Crystal record: HgIn4Bi4Te (R3m)

HgIn4Bi4Te was derived from HgIn4As4Se (R3m; itself a constructed crystal) by replacing Se by Te, then replacing As by Bi.

VASP relaxed the cell in r2SCAN, with PBE PAW potentials (In_d, Te, Hg, Bi_d), a 450 eV cutoff, Gaussian smearing of 0.02 eV. A copy was also relaxed with PBEsol (VASP) and the machine-learned potential MACE-MPA-0.

Computing times, on virtual CPUs of a shared AMD EPYC server
Method | k-points | One run
r2SCAN (VASP) | 6×6×6 | 3.3 min on 12 CPUs
PBEsol (VASP) | 6×6×6 | 2.8 min on 6 CPUs
r2SCAN+D3(BJ) (VASP) | 6×6×6 | 31 min on 4 CPUs
TASK (VASP) | 6×6×6 | 32 min on 4 CPUs
HSE06 (VASP) | 4×4×4 | 38 min on 16 CPUs
MACE-MPA-0 | n/a | under 1 s on 1 CPU
One run is the wall time to compute the 10-atom cell from scratch, at fixed geometry with those k-points, plus any analysis of its bands, orbitals and charges, which differs between methods.

Trigonal, R3m (No. 160, hexagonal axes), with a = 4.770 Å, c = 58.076 Å
Bi 3a (0, 0, 0.0471), 3a (0, 0, 0.2485), 3a (0, 0, 0.4474), 3a (0, 0, 0.8480)
Te 3a (0, 0, 0.6472)
In 3a (0, 0, 0.1981), 3a (0, 0, 0.3969), 3a (0, 0, 0.5984), 3a (0, 0, 0.7975)
Hg 3a (0, 0, 0.9979)

Method | Formation energy (eV/atom) | Volume per atom (Å³) | Bulk modulus (GPa)
r2SCAN | −0.104 | 38.15 | n/a
PBEsol | 0.019 | 37.41 | n/a
MACE-MPA-0 | −0.022 | 38.92 | 35

It has no band gap in r2SCAN.

At 0 K, MACE-MPA-0 finds no imaginary vibration in a supercell of 40 atoms.